Relaxed structures from a DFT study of CHF3 adsorbed on Ru(0001), with a quarter layer of O in hcp hollows (2×2)

They can include metastable forms and reference structures, such as a clean host or a free molecule. Learned potentials proposed many of the starting structures, and made any amorphous part.

A slab (CF3HO4Ru64), relaxed in r2SCAN+rVV10 with the first 32 atoms held:
73
Lattice="10.788 0 0 -5.394 9.3427 0 0 0 24" pbc="T T F"
Ru 0 1.557 5
Ru 2.697 1.557 5
Ru 5.394 1.557 5
Ru 8.091 1.557 5
Ru -1.349 3.893 5
Ru 1.349 3.893 5
Ru 4.045 3.893 5
Ru 6.743 3.893 5
Ru -2.697 6.229 5
Ru 0 6.229 5
Ru 2.697 6.229 5
Ru 5.394 6.229 5
Ru -4.045 8.564 5
Ru -1.349 8.564 5
Ru 1.349 8.564 5
Ru 4.045 8.564 5
Ru 1.349 0.779 7.126
Ru 4.045 0.779 7.126
Ru 6.743 0.779 7.126
Ru 9.44 0.779 7.126
Ru 0 3.114 7.126
Ru 2.697 3.114 7.126
Ru 5.394 3.114 7.126
Ru 8.091 3.114 7.126
Ru -1.349 5.45 7.126
Ru 1.349 5.45 7.126
Ru 4.045 5.45 7.126
Ru 6.743 5.45 7.126
Ru -2.697 7.786 7.126
Ru 0 7.786 7.126
Ru 2.697 7.786 7.126
Ru 5.394 7.786 7.126
Ru 0.007 1.553 9.215
Ru 5.402 1.553 9.214
Ru -2.69 6.225 9.214
Ru 2.704 6.224 9.215
Ru 2.703 1.528 9.276
Ru 8.096 1.527 9.272
Ru -1.32 3.904 9.272
Ru 1.323 3.908 9.271
Ru 4.073 3.902 9.275
Ru 6.716 3.908 9.267
Ru 0.005 6.198 9.273
Ru 5.399 6.198 9.274
Ru -4.017 8.575 9.275
Ru -1.375 8.579 9.268
Ru 1.377 8.575 9.272
Ru 4.02 8.579 9.27
Ru 2.696 3.114 11.286
Ru 8.088 3.114 11.265
Ru -0.001 7.788 11.266
Ru 5.392 7.786 11.268
Ru 1.432 0.723 11.36
Ru 3.974 0.728 11.357
Ru 6.826 0.731 11.366
Ru 9.363 0.735 11.364
Ru -0.007 3.202 11.357
Ru 5.403 3.2 11.353
Ru -1.265 5.401 11.363
Ru 1.268 5.413 11.357
Ru 4.135 5.404 11.362
Ru 6.667 5.405 11.363
Ru -2.697 7.872 11.364
Ru 2.696 7.874 11.364
O 0.013 1.556 12.488
O 5.396 1.556 12.51
O -2.691 6.224 12.494
O 2.703 6.219 12.487
F 2.526 3.14 13.773
H 4.339 2.428 14.303
C 3.57 3.107 14.673
F 4.022 4.351 14.795
F 3.061 2.712 15.832

A slab (CF3HO4Ru64), relaxed in r2SCAN+rVV10 with the first 32 atoms held:
73
Lattice="10.788 0 0 -5.394 9.3427 0 0 0 24" pbc="T T F"
Ru 0 1.557 5
Ru 2.697 1.557 5
Ru 5.394 1.557 5
Ru 8.091 1.557 5
Ru -1.349 3.893 5
Ru 1.349 3.893 5
Ru 4.045 3.893 5
Ru 6.743 3.893 5
Ru -2.697 6.229 5
Ru 0 6.229 5
Ru 2.697 6.229 5
Ru 5.394 6.229 5
Ru -4.045 8.564 5
Ru -1.349 8.564 5
Ru 1.349 8.564 5
Ru 4.045 8.564 5
Ru 1.349 0.779 7.126
Ru 4.045 0.779 7.126
Ru 6.743 0.779 7.126
Ru 9.44 0.779 7.126
Ru 0 3.114 7.126
Ru 2.697 3.114 7.126
Ru 5.394 3.114 7.126
Ru 8.091 3.114 7.126
Ru -1.349 5.45 7.126
Ru 1.349 5.45 7.126
Ru 4.045 5.45 7.126
Ru 6.743 5.45 7.126
Ru -2.697 7.786 7.126
Ru 0 7.786 7.126
Ru 2.697 7.786 7.126
Ru 5.394 7.786 7.126
Ru 0.007 1.553 9.215
Ru 5.401 1.553 9.215
Ru -2.69 6.225 9.214
Ru 2.704 6.225 9.214
Ru 2.702 1.528 9.274
Ru 8.096 1.527 9.273
Ru -1.32 3.904 9.274
Ru 1.324 3.908 9.273
Ru 4.073 3.903 9.275
Ru 6.716 3.908 9.27
Ru 0.005 6.198 9.271
Ru 5.4 6.199 9.271
Ru -4.017 8.575 9.273
Ru -1.375 8.58 9.269
Ru 1.377 8.575 9.272
Ru 4.019 8.58 9.269
Ru 2.695 3.116 11.286
Ru 8.09 3.115 11.267
Ru 0.001 7.786 11.265
Ru 5.392 7.785 11.265
Ru 1.43 0.723 11.358
Ru 3.973 0.727 11.356
Ru 6.827 0.729 11.365
Ru 9.363 0.735 11.364
Ru -0.006 3.204 11.359
Ru 5.401 3.205 11.359
Ru -1.264 5.402 11.364
Ru 1.27 5.413 11.356
Ru 4.133 5.409 11.355
Ru 6.666 5.407 11.363
Ru -2.697 7.873 11.362
Ru 2.697 7.873 11.365
O 0.013 1.557 12.488
O 5.394 1.558 12.487
O -2.691 6.224 12.493
O 2.704 6.219 12.509
F 2.652 2.939 13.778
H 2.657 4.875 14.352
C 3.033 3.906 14.682
F 4.362 3.889 14.739
F 2.541 3.544 15.859

A slab (CF3HO4Ru64), relaxed in r2SCAN+rVV10 with the first 32 atoms held:
73
Lattice="10.788 0 0 -5.394 9.3427 0 0 0 24" pbc="T T F"
Ru 0 1.557 5
Ru 2.697 1.557 5
Ru 5.394 1.557 5
Ru 8.091 1.557 5
Ru -1.349 3.893 5
Ru 1.349 3.893 5
Ru 4.045 3.893 5
Ru 6.743 3.893 5
Ru -2.697 6.229 5
Ru 0 6.229 5
Ru 2.697 6.229 5
Ru 5.394 6.229 5
Ru -4.045 8.564 5
Ru -1.349 8.564 5
Ru 1.349 8.564 5
Ru 4.045 8.564 5
Ru 1.349 0.779 7.126
Ru 4.045 0.779 7.126
Ru 6.743 0.779 7.126
Ru 9.44 0.779 7.126
Ru 0 3.114 7.126
Ru 2.697 3.114 7.126
Ru 5.394 3.114 7.126
Ru 8.091 3.114 7.126
Ru -1.349 5.45 7.126
Ru 1.349 5.45 7.126
Ru 4.045 5.45 7.126
Ru 6.743 5.45 7.126
Ru -2.697 7.786 7.126
Ru 0 7.786 7.126
Ru 2.697 7.786 7.126
Ru 5.394 7.786 7.126
Ru 0.007 1.554 9.215
Ru 5.401 1.553 9.214
Ru -2.69 6.224 9.215
Ru 2.704 6.225 9.215
Ru 2.702 1.527 9.272
Ru 8.095 1.527 9.271
Ru -1.319 3.904 9.272
Ru 1.322 3.908 9.269
Ru 4.074 3.904 9.273
Ru 6.716 3.908 9.269
Ru 0.005 6.199 9.273
Ru 5.399 6.2 9.273
Ru -4.018 8.574 9.275
Ru -1.375 8.579 9.27
Ru 1.377 8.575 9.273
Ru 4.021 8.579 9.272
Ru 2.695 3.114 11.265
Ru 8.091 3.115 11.265
Ru -0.001 7.786 11.267
Ru 5.393 7.787 11.285
Ru 1.436 0.737 11.357
Ru 3.97 0.736 11.363
Ru 6.827 0.73 11.363
Ru 9.361 0.743 11.355
Ru 0 3.201 11.365
Ru 5.394 3.201 11.362
Ru -1.264 5.401 11.365
Ru 1.272 5.406 11.364
Ru 4.127 5.394 11.358
Ru 6.67 5.399 11.356
Ru -2.69 7.875 11.359
Ru 2.69 7.875 11.358
O 0.007 1.547 12.508
O 5.401 1.552 12.493
O -2.696 6.229 12.489
O 2.71 6.229 12.488
F 5.419 7.612 13.78
H 0.312 0.173 14.388
C 5.165 8.617 14.685
F 3.85 8.819 14.691
F 5.543 8.166 15.873

A slab (CF3HO4Ru64), relaxed in r2SCAN+rVV10 with the first 32 atoms held:
73
Lattice="10.788 0 0 -5.394 9.3427 0 0 0 24" pbc="T T F"
Ru 0 1.557 5
Ru 2.697 1.557 5
Ru 5.394 1.557 5
Ru 8.091 1.557 5
Ru -1.349 3.893 5
Ru 1.349 3.893 5
Ru 4.045 3.893 5
Ru 6.743 3.893 5
Ru -2.697 6.229 5
Ru 0 6.229 5
Ru 2.697 6.229 5
Ru 5.394 6.229 5
Ru -4.045 8.564 5
Ru -1.349 8.564 5
Ru 1.349 8.564 5
Ru 4.045 8.564 5
Ru 1.349 0.779 7.126
Ru 4.045 0.779 7.126
Ru 6.743 0.779 7.126
Ru 9.44 0.779 7.126
Ru 0 3.114 7.126
Ru 2.697 3.114 7.126
Ru 5.394 3.114 7.126
Ru 8.091 3.114 7.126
Ru -1.349 5.45 7.126
Ru 1.349 5.45 7.126
Ru 4.045 5.45 7.126
Ru 6.743 5.45 7.126
Ru -2.697 7.786 7.126
Ru 0 7.786 7.126
Ru 2.697 7.786 7.126
Ru 5.394 7.786 7.126
Ru 0.008 1.553 9.216
Ru 5.402 1.553 9.214
Ru -2.69 6.225 9.214
Ru 2.704 6.225 9.215
Ru 2.702 1.529 9.275
Ru 8.096 1.527 9.272
Ru -1.32 3.904 9.273
Ru 1.323 3.908 9.271
Ru 4.073 3.902 9.275
Ru 6.716 3.909 9.268
Ru 0.005 6.199 9.272
Ru 5.399 6.199 9.274
Ru -4.017 8.575 9.274
Ru -1.375 8.579 9.267
Ru 1.378 8.575 9.272
Ru 4.02 8.579 9.27
Ru 2.697 3.116 11.286
Ru 8.089 3.114 11.265
Ru -0.001 7.788 11.265
Ru 5.393 7.787 11.268
Ru 1.432 0.723 11.361
Ru 3.976 0.729 11.354
Ru 6.826 0.731 11.366
Ru 9.363 0.736 11.364
Ru -0.008 3.203 11.356
Ru 5.402 3.201 11.356
Ru -1.264 5.402 11.363
Ru 1.269 5.413 11.356
Ru 4.136 5.406 11.36
Ru 6.668 5.406 11.363
Ru -2.696 7.873 11.363
Ru 2.696 7.874 11.364
O 0.012 1.557 12.487
O 5.396 1.557 12.51
O -2.691 6.226 12.493
O 2.705 6.218 12.488
F 2.574 3.25 13.775
H 4.185 2.167 14.334
C 3.175 2.399 14.676
F 2.418 1.308 14.752
F 3.167 3.018 15.85

A slab (CF3HO4Ru64), relaxed in rev-vdW-DF2 with the first 32 atoms held:
73
Lattice="10.8452 0 0 -5.4226 9.3922 0 0 0 24.1272" pbc="T T F"
Ru 0 1.565 5.027
Ru 2.711 1.565 5.027
Ru 5.423 1.565 5.027
Ru 8.134 1.565 5.027
Ru -1.356 3.914 5.027
Ru 1.356 3.914 5.027
Ru 4.066 3.914 5.027
Ru 6.779 3.914 5.027
Ru -2.711 6.262 5.027
Ru 0 6.262 5.027
Ru 2.711 6.262 5.027
Ru 5.423 6.262 5.027
Ru -4.066 8.609 5.027
Ru -1.356 8.609 5.027
Ru 1.356 8.609 5.027
Ru 4.066 8.609 5.027
Ru 1.356 0.783 7.164
Ru 4.066 0.783 7.164
Ru 6.779 0.783 7.164
Ru 9.49 0.783 7.164
Ru 0 3.131 7.164
Ru 2.711 3.131 7.164
Ru 5.423 3.131 7.164
Ru 8.134 3.131 7.164
Ru -1.356 5.479 7.164
Ru 1.356 5.479 7.164
Ru 4.066 5.479 7.164
Ru 6.779 5.479 7.164
Ru -2.711 7.827 7.164
Ru 0 7.827 7.164
Ru 2.711 7.827 7.164
Ru 5.423 7.827 7.164
Ru 2.716 1.538 9.319
Ru 8.137 1.538 9.317
Ru 0.007 1.562 9.265
Ru 5.429 1.562 9.266
Ru -1.329 3.924 9.319
Ru 1.331 3.928 9.316
Ru 4.093 3.924 9.319
Ru 6.754 3.928 9.316
Ru 0.004 6.234 9.32
Ru 5.427 6.235 9.321
Ru -2.705 6.258 9.266
Ru 2.718 6.258 9.266
Ru -4.042 8.619 9.322
Ru -1.381 8.624 9.317
Ru 1.382 8.62 9.32
Ru 4.043 8.623 9.319
Ru 2.709 3.131 11.328
Ru 8.134 3.131 11.327
Ru -0.001 7.827 11.329
Ru 5.421 7.83 11.343
Ru 1.441 0.74 11.417
Ru 3.992 0.742 11.422
Ru 6.862 0.736 11.423
Ru 9.413 0.748 11.413
Ru -0.001 3.214 11.425
Ru 5.422 3.216 11.422
Ru -1.272 5.43 11.424
Ru 1.281 5.436 11.423
Ru 4.148 5.425 11.419
Ru 6.706 5.431 11.417
Ru -2.707 7.915 11.419
Ru 2.705 7.914 11.419
O 0.006 1.553 12.575
O 5.429 1.561 12.559
O -2.708 6.261 12.554
O 2.722 6.261 12.553
F 5.478 7.703 14.013
H -0.097 0.273 14.514
C 5.052 8.673 14.898
F 3.721 8.546 15.024
F 5.631 8.413 16.078

A slab (CF3HO4Ru64), relaxed in vdW-DF2 with the first 32 atoms held:
73
Lattice="11.1785 0 0 -5.5893 9.6809 0 0 0 24.8688" pbc="T T F"
Ru 0 1.613 5.181
Ru 2.795 1.613 5.181
Ru 5.589 1.613 5.181
Ru 8.384 1.613 5.181
Ru -1.398 4.034 5.181
Ru 1.398 4.034 5.181
Ru 4.191 4.034 5.181
Ru 6.987 4.034 5.181
Ru -2.795 6.455 5.181
Ru 0 6.455 5.181
Ru 2.795 6.455 5.181
Ru 5.589 6.455 5.181
Ru -4.191 8.874 5.181
Ru -1.398 8.874 5.181
Ru 1.398 8.874 5.181
Ru 4.191 8.874 5.181
Ru 1.398 0.807 7.384
Ru 4.191 0.807 7.384
Ru 6.987 0.807 7.384
Ru 9.782 0.807 7.384
Ru 0 3.227 7.384
Ru 2.795 3.227 7.384
Ru 5.589 3.227 7.384
Ru 8.384 3.227 7.384
Ru -1.398 5.647 7.384
Ru 1.398 5.647 7.384
Ru 4.191 5.647 7.384
Ru 6.987 5.647 7.384
Ru -2.795 8.068 7.384
Ru 0 8.068 7.384
Ru 2.795 8.068 7.384
Ru 5.589 8.068 7.384
Ru 0.006 1.611 9.543
Ru 5.595 1.611 9.542
Ru -2.789 6.451 9.543
Ru 2.8 6.451 9.543
Ru 2.799 1.58 9.608
Ru 8.387 1.58 9.607
Ru -1.365 4.047 9.609
Ru 4.223 4.048 9.61
Ru 1.367 4.051 9.605
Ru 6.957 4.052 9.605
Ru 0.004 6.42 9.61
Ru 5.593 6.422 9.612
Ru -4.161 8.887 9.611
Ru -1.427 8.892 9.606
Ru 1.429 8.888 9.61
Ru 4.163 8.89 9.606
Ru 2.792 3.228 11.668
Ru 8.383 3.228 11.667
Ru -0.002 8.068 11.669
Ru 5.588 8.072 11.678
Ru 1.497 0.756 11.773
Ru 4.103 0.758 11.778
Ru 7.084 0.752 11.779
Ru 9.69 0.763 11.768
Ru -0.001 3.325 11.783
Ru 5.588 3.329 11.778
Ru -1.299 5.589 11.781
Ru 1.308 5.595 11.779
Ru 4.288 5.587 11.777
Ru 6.9 5.593 11.775
Ru -2.791 8.172 11.775
Ru 2.789 8.172 11.775
O 0.007 1.596 12.922
O 5.596 1.609 12.901
O -2.789 6.454 12.896
O 2.804 6.453 12.896
F 5.668 8.089 14.551
H -0.014 0.392 14.998
F 3.861 9.069 15.397
C 5.224 9.117 15.378
F 5.69 8.865 16.628
